Relaxed structures: Ge/Al0.125Ga0.875As on Ge(110)

Each layer is strained to the substrate's lattice, and an alloy is one quasirandom cell.

A superlattice of the two layers (Al4As32Ga28Ge64), relaxed in r2SCAN:
128
Lattice="7.9903 0 0 0 11.3 0 0 0 31.9712" pbc="T T T"
Ge -0.001 0.023 1.032
Ge 3.996 0.024 1.032
Ge 1.998 4.261 0.958
Ge 5.993 4.269 0.969
Ge 0.004 5.674 1.032
Ge 3.991 5.674 1.033
Ge 1.998 9.915 0.968
Ge 5.993 9.914 0.971
Ge 0.002 1.504 2.988
Ge 3.993 1.504 2.988
Ge 1.998 2.921 2.999
Ge 5.993 2.914 3
Ge 3.996 7.152 2.988
Ge 7.989 7.152 2.988
Ge 1.998 8.564 3.002
Ge 5.993 8.565 3.004
Ge 0.001 0.079 4.984
Ge 3.995 0.079 4.984
Ge 1.998 4.315 5.003
Ge 5.993 4.315 5.001
Ge 0 5.728 4.984
Ge 3.995 5.728 4.984
Ge 1.998 9.965 5.002
Ge 5.993 9.967 5.003
Ge 0 1.49 6.985
Ge 3.995 1.49 6.986
Ge 1.998 2.903 6.999
Ge 5.993 2.903 6.998
Ge 0 7.139 6.985
Ge 3.995 7.139 6.985
Ge 1.998 8.552 6.998
Ge 5.993 8.553 6.999
Ge 0 0.078 8.983
Ge 3.995 0.077 8.984
Ge 1.998 4.315 8.998
Ge 5.993 4.314 8.997
Ge 0 5.727 8.984
Ge 3.995 5.728 8.984
Ge 1.997 9.965 8.997
Ge 5.993 9.965 8.997
Ge 0 1.49 10.979
Ge 3.995 1.49 10.981
Ge 1.998 2.903 10.998
Ge 5.993 2.903 10.998
Ge 0 7.141 10.981
Ge 3.995 7.142 10.979
Ge 1.997 8.554 10.998
Ge 5.993 8.554 10.998
Ge 0 0.096 12.983
Ge 3.995 0.089 12.982
Ge 1.999 4.327 12.994
Ge 5.991 4.327 12.994
Ge 0 5.739 12.98
Ge 3.995 5.74 12.978
Ge 1.996 9.979 12.994
Ge 5.995 9.979 12.994
Ge 1.994 2.849 14.948
Ge 5.997 2.85 14.948
Ge 1.998 8.498 14.949
Ge 5.992 8.498 14.949
Ge 0 1.437 15.023
Ge 3.995 1.444 15.012
Ge 0 7.09 15.013
Ge 3.995 7.089 15.011
As 1.997 4.194 17.001
As 5.993 4.194 17.003
Ga 0 5.626 16.957
Ga 3.995 5.625 16.955
As 2.003 9.84 17.007
As 5.988 9.84 17.006
Al 0 11.258 16.986
Ga 3.995 11.278 16.956
As 0 1.332 19.004
As 3.995 1.329 18.997
Ga 1.999 2.742 18.981
Ga 5.991 2.741 18.983
As -0.001 6.979 18.997
As 3.996 6.976 18.998
Ga 2 8.385 18.987
Ga 5.99 8.385 18.985
As 1.999 4.163 20.974
As 5.992 4.164 20.974
Ga 0 5.576 20.99
Ga 3.995 5.575 20.991
As 1.998 9.813 20.976
As 5.993 9.812 20.975
Ga 3.997 11.224 20.992
Ga 7.989 11.225 20.997
As 0.002 1.34 22.989
As 3.993 1.339 22.985
Ga 5.991 2.749 22.969
Al 1.997 2.751 22.969
As 0 6.989 22.985
As 3.995 6.987 22.984
Ga 1.999 8.399 22.972
Ga 5.991 8.399 22.971
As 1.997 4.164 24.961
As 5.993 4.163 24.964
Ga -0.001 5.577 24.98
Ga 3.995 5.576 24.98
As 1.995 9.814 24.965
As 5.995 9.812 24.966
Ga 3.997 11.22 24.977
Al 7.988 11.225 24.978
As 0 1.337 26.975
As 3.995 1.337 26.974
Ga 1.998 2.753 26.955
Ga 5.992 2.75 26.959
As 3.996 6.987 26.977
As 7.989 6.989 26.976
Ga 1.999 8.399 26.958
Ga 5.991 8.398 26.958
As 1.998 4.157 28.948
As 5.992 4.154 28.954
Ga 3.997 5.566 28.968
Ga 7.988 5.566 28.967
As 1.998 9.802 28.954
As 5.993 9.799 28.953
Ga 3.998 11.209 28.963
Ga 7.988 11.21 28.965
As 4 1.364 30.945
As 7.985 1.364 30.946
As 0 7.019 30.949
As 3.995 7.02 30.95
Al 1.998 2.782 30.966
Ga 5.993 2.803 30.997
Ga 1.998 8.451 30.996
Ga 5.993 8.451 30.997
